Relaxed structures: Ibam Ba2ZnAs2(010) on Fm-3m NaCl(110)

3 cells of Ba2ZnAs2(010) on 6 of NaCl(110), with [100] along [1-1-2]; the film is strained by −1.2% and −2.0% in the plane and +1.1% along its normal. The learned potential PET-MAD placed the film on the substrate, for up to three pairs of terminations. DFT then relaxed up to 6 Å on each side of the interface, with the rest of the substrate held and the rest of the film rigid, and the same atoms of each slab alone.

The interface (48 As, 48 Ba, 60 Cl, 60 Na and 24 Zn atoms), relaxed in r2SCAN+rVV10:
240
Lattice="3.9255 5.5514 0 -15.7018 11.1029 0 0 0 60.48" pbc="T T F"
Cl -5.883 5.551 7.93
Cl -1.958 5.551 7.93
Cl 1.968 5.551 7.93
Cl -13.734 11.103 7.93
Cl -9.809 11.103 7.93
Cl -5.883 11.103 7.93
Na -1.967 2.779 8.13
Na 1.958 2.779 8.13
Na -9.818 8.33 8.13
Na -5.893 8.33 8.13
Na -1.967 8.33 8.13
Na -9.818 13.882 8.13
Na -7.845 5.554 9.849
Na -3.919 5.554 9.849
Na 0.006 5.554 9.849
Na -15.696 11.105 9.849
Na -11.77 11.105 9.849
Na -7.845 11.105 9.849
Cl -3.927 2.776 9.943
Cl -0.001 2.776 9.943
Cl -11.778 8.328 9.943
Cl -7.852 8.328 9.943
Cl -3.927 8.328 9.943
Cl -11.778 13.879 9.943
Na -1.966 2.776 11.917
Na 1.959 2.776 11.917
Cl -5.887 5.551 11.869
Cl -1.962 5.551 11.869
Cl 1.964 5.551 11.869
Na -9.817 8.328 11.917
Na -5.891 8.328 11.917
Na -1.966 8.328 11.917
Cl -13.738 11.103 11.869
Cl -9.813 11.103 11.869
Cl -5.887 11.103 11.869
Na -9.817 13.879 11.917
Na 0 0 13.851
Cl -3.925 2.776 13.851
Cl 0 2.776 13.851
Na -7.851 5.551 13.851
Na -3.926 5.551 13.851
Na 0 5.551 13.851
Cl -11.776 8.327 13.851
Cl -7.851 8.327 13.851
Cl -3.925 8.327 13.851
Na -11.776 11.103 13.851
Na -7.851 11.103 13.851
Cl -11.776 13.879 13.851
Na -1.963 2.776 15.814
Na 1.963 2.776 15.814
Cl -5.888 5.551 15.814
Cl -1.963 5.551 15.814
Cl 1.963 5.551 15.814
Na -9.814 8.327 15.814
Na -5.888 8.327 15.814
Na -1.963 8.327 15.814
Cl -13.739 11.103 15.814
Cl -9.814 11.103 15.814
Cl -5.888 11.103 15.814
Na -9.814 13.879 15.814
Na 0 0 17.777
Cl -3.925 2.776 17.777
Cl 0 2.776 17.777
Na -7.851 5.551 17.777
Na -3.926 5.551 17.777
Na 0 5.551 17.777
Cl -11.776 8.327 17.777
Cl -7.851 8.327 17.777
Cl -3.925 8.327 17.777
Na -11.776 11.103 17.777
Na -7.851 11.103 17.777
Cl -11.776 13.879 17.777
Na -1.963 2.776 19.74
Na 1.963 2.776 19.74
Cl -5.888 5.551 19.74
Cl -1.963 5.551 19.74
Cl 1.963 5.551 19.74
Na -9.814 8.327 19.74
Na -5.888 8.327 19.74
Na -1.963 8.327 19.74
Cl -13.739 11.103 19.74
Cl -9.814 11.103 19.74
Cl -5.888 11.103 19.74
Na -9.814 13.879 19.74
Na 0.035 0.054 21.715
Cl -3.925 2.784 21.673
Cl 0.011 2.818 21.675
Na -3.939 5.545 21.73
Na -0.004 5.578 21.708
Cl -7.894 8.278 21.711
Cl -3.936 8.288 21.689
Cl -11.775 8.358 21.734
Na -7.898 11.072 21.747
Na -3.955 11.053 21.743
Na -11.689 11.163 21.745
Cl -11.711 13.949 21.727
Na -2.003 2.865 23.622
Na 1.956 3.005 23.621
Na -1.921 8.262 23.633
Cl -6.01 10.938 23.632
Cl -5.894 5.408 23.733
Cl -1.95 5.556 23.697
Cl 1.971 5.722 23.686
Na -9.871 8.144 23.677
Na -5.908 8.17 23.679
Cl -13.579 11.342 23.673
Na -9.666 14.051 23.799
Cl -9.753 11.187 23.88
Na 0.227 0.446 25.47
Cl -0.094 2.998 25.505
Cl -7.858 7.732 25.541
Cl -3.799 8.087 25.532
Na -4.258 10.625 25.527
Cl -11.777 14.459 25.48
Cl -3.901 2.763 25.695
Na -3.923 5.46 25.733
Na 0.034 5.622 25.732
Na -11.706 11.841 25.694
Cl -11.676 8.811 25.836
Na -9.202 9.842 26.316
Ba -1.783 2.896 28.272
Ba -2.038 8.14 28.272
Ba -6.88 6.888 28.439
Ba -12.611 15.22 28.41
Ba -7.195 11.941 28.543
Ba -12.379 10.039 28.722
As -4.014 5.377 28.814
As 0.224 5.646 28.796
As -10.386 12.855 28.8
As -4.951 9.649 28.945
As -14.562 12.448 28.903
As -9.196 9.024 29.06
Zn -1.89 5.517 30.224
Zn 0.635 3.555 30.287
Zn -4.417 7.46 30.319
Zn -7.067 9.344 30.431
Zn -9.765 11.045 30.394
Zn -12.416 12.745 30.361
As -1.438 3.44 31.706
As -2.323 7.586 31.709
As -12.947 14.838 31.736
As -6.502 7.274 31.807
As -7.633 11.374 31.823
As -11.893 10.764 31.884
Ba -4.371 4.777 32.162
Ba 0.602 6.233 32.152
Ba -4.524 10.053 32.234
Ba -14.954 12.077 32.221
Ba -9.582 8.449 32.288
Ba -9.935 13.628 32.285
Ba -1.357 3.49 35.209
Ba -6.591 7.191 35.209
Ba -2.438 7.506 35.208
Ba -11.825 10.892 35.209
Ba -7.672 11.207 35.208
Ba -12.906 14.908 35.208
As -4.382 4.774 35.646
As 0.588 6.222 35.649
As -9.616 8.475 35.646
As -4.646 9.923 35.649
As -14.85 12.176 35.646
As -9.88 13.624 35.649
Zn 2.687 6.422 37.111
Zn 0.066 8.276 37.105
Zn -2.547 10.123 37.111
Zn -5.168 11.977 37.105
Zn -7.781 13.824 37.111
Zn -10.402 15.678 37.105
As -1.764 2.923 38.568
As -6.998 6.624 38.568
As -2.028 8.071 38.568
As -12.232 10.325 38.568
As -7.262 11.772 38.568
As -12.496 15.473 38.568
Ba -3.971 5.341 39.008
Ba 0.181 5.656 39.005
Ba -9.205 9.042 39.008
Ba -5.053 9.357 39.005
Ba -14.439 12.743 39.008
Ba -10.287 13.058 39.005
Ba -1.783 2.88 42
Ba -7.017 6.581 42
Ba -2.011 8.116 42.002
Ba -12.251 10.282 42
Ba -7.245 11.817 42.002
Ba -12.479 15.518 42.002
As -3.992 5.297 42.441
As 0.197 5.7 42.438
As -9.225 8.998 42.441
As -5.037 9.401 42.438
As -14.46 12.699 42.441
As -10.271 13.101 42.438
Zn 0.721 3.65 43.897
Zn -1.893 5.496 43.903
Zn -4.513 7.35 43.897
Zn -7.127 9.197 43.903
Zn -9.747 11.051 43.897
Zn -12.36 12.898 43.903
As -1.374 3.445 45.361
As -6.608 7.146 45.361
As -2.418 7.549 45.36
As -11.842 10.847 45.361
As -7.652 11.25 45.36
As -12.886 14.951 45.36
Ba -4.399 4.731 45.797
Ba 0.608 6.266 45.8
Ba -9.633 8.432 45.797
Ba -4.626 9.967 45.8
Ba -14.867 12.133 45.797
Ba -9.86 13.668 45.8
Ba -1.349 3.503 48.74
Ba -6.583 7.204 48.74
Ba -2.45 7.507 48.74
Ba -11.817 10.905 48.74
Ba -7.684 11.208 48.74
Ba -12.918 14.909 48.74
As -4.368 4.782 49.214
As 0.572 6.224 49.218
As -9.602 8.483 49.214
As -4.662 9.925 49.218
As -14.836 12.184 49.214
As -9.896 13.626 49.218
Zn -1.238 0.881 50.617
Zn -3.859 2.73 50.621
Zn -6.472 4.582 50.617
Zn -9.093 6.431 50.621
Zn -11.706 8.283 50.617
Zn -14.327 10.132 50.621
As -1.751 2.935 52.075
As -6.985 6.636 52.075
As -2.045 8.074 52.073
As -12.219 10.337 52.075
As -7.279 11.775 52.073
As -12.513 15.476 52.073
Ba -4.032 5.26 52.55
Ba 0.237 5.75 52.547
Ba -9.266 8.961 52.55
Ba -4.997 9.451 52.547
Ba -14.5 12.662 52.55
Ba -10.231 13.152 52.547

The strained slab of Ibam Ba2ZnAs2(010) alone (48 As, 48 Ba and 24 Zn atoms), relaxed in r2SCAN+rVV10:
120
Lattice="3.9255 5.5514 0 -15.7018 11.1029 0 0 0 38.4" pbc="T T F"
Ba -1.725 2.998 7.176
Ba -6.959 6.7 7.175
Ba -2.053 8.085 7.174
Ba -12.194 10.398 7.177
Ba -7.287 11.785 7.173
Ba -12.522 15.486 7.173
As -4.015 5.311 7.626
As 0.239 5.774 7.627
As -9.249 9.011 7.626
As -4.995 9.475 7.627
As -14.483 12.712 7.626
As -10.23 13.175 7.627
Zn 0.729 3.691 9.07
Zn -1.887 5.543 9.069
Zn -4.505 7.392 9.069
Zn -7.121 9.243 9.07
Zn -9.739 11.092 9.069
Zn -12.355 12.944 9.069
As -1.377 3.488 10.496
As -6.611 7.189 10.496
As -2.398 7.594 10.495
As -11.845 10.889 10.496
As -7.632 11.294 10.495
As -12.866 14.995 10.495
Ba -4.401 4.76 10.926
Ba 0.628 6.317 10.93
Ba -9.635 8.46 10.926
Ba -4.606 10.018 10.93
Ba -14.869 12.161 10.925
Ba -9.841 13.719 10.93
Ba -1.337 3.514 13.916
Ba -6.571 7.215 13.916
Ba -2.418 7.53 13.914
Ba -11.805 10.916 13.916
Ba -7.652 11.231 13.914
Ba -12.886 14.932 13.914
As -4.362 4.799 14.352
As 0.608 6.246 14.355
As -9.597 8.5 14.352
As -4.626 9.947 14.355
As -14.83 12.201 14.352
As -9.86 13.648 14.355
Zn -1.218 0.894 15.817
Zn -3.839 2.748 15.811
Zn -6.452 4.595 15.817
Zn -9.073 6.449 15.811
Zn -11.686 8.296 15.817
Zn -14.307 10.15 15.811
As -1.744 2.947 17.274
As -6.978 6.648 17.274
As -2.008 8.096 17.275
As -12.212 10.349 17.274
As -7.242 11.797 17.275
As -12.476 15.498 17.275
Ba -3.952 5.365 17.714
Ba 0.201 5.68 17.712
Ba -9.186 9.066 17.714
Ba -5.033 9.381 17.712
Ba -14.419 12.767 17.714
Ba -10.267 13.082 17.712
Ba -1.764 2.904 20.706
Ba -6.998 6.605 20.706
Ba -1.991 8.14 20.708
Ba -12.232 10.306 20.706
Ba -7.225 11.841 20.708
Ba -12.459 15.542 20.708
As -3.972 5.321 21.148
As 0.217 5.724 21.144
As -9.206 9.022 21.148
As -5.017 9.425 21.144
As -14.44 12.723 21.148
As -10.251 13.126 21.144
Zn 0.74 3.674 22.603
Zn -1.873 5.521 22.609
Zn -4.494 7.375 22.603
Zn -7.107 9.222 22.609
Zn -9.727 11.076 22.603
Zn -12.341 12.922 22.609
As -1.354 3.47 24.067
As -6.588 7.17 24.067
As -2.398 7.574 24.066
As -11.822 10.871 24.067
As -7.632 11.275 24.066
As -12.866 14.976 24.066
Ba -4.379 4.755 24.504
Ba 0.628 6.29 24.506
Ba -9.613 8.456 24.504
Ba -4.606 9.992 24.506
Ba -14.847 12.157 24.504
Ba -9.84 13.692 24.506
Ba -1.329 3.527 27.446
Ba -6.563 7.228 27.446
Ba -2.43 7.531 27.446
Ba -11.797 10.929 27.446
Ba -7.664 11.232 27.446
Ba -12.898 14.933 27.446
As -4.348 4.806 27.92
As 0.592 6.249 27.924
As -9.582 8.507 27.92
As -4.642 9.95 27.924
As -14.816 12.208 27.92
As -9.876 13.651 27.924
Zn -1.219 0.905 29.323
Zn -3.839 2.755 29.327
Zn -6.453 4.606 29.323
Zn -9.073 6.456 29.327
Zn -11.687 8.307 29.323
Zn -14.307 10.156 29.327
As -1.732 2.959 30.781
As -6.966 6.66 30.781
As -2.025 8.098 30.779
As -12.199 10.361 30.781
As -7.259 11.799 30.779
As -12.493 15.5 30.779
Ba -4.012 5.285 31.256
Ba 0.257 5.774 31.253
Ba -9.246 8.985 31.256
Ba -4.977 9.475 31.253
Ba -14.48 12.686 31.256
Ba -10.211 13.176 31.253
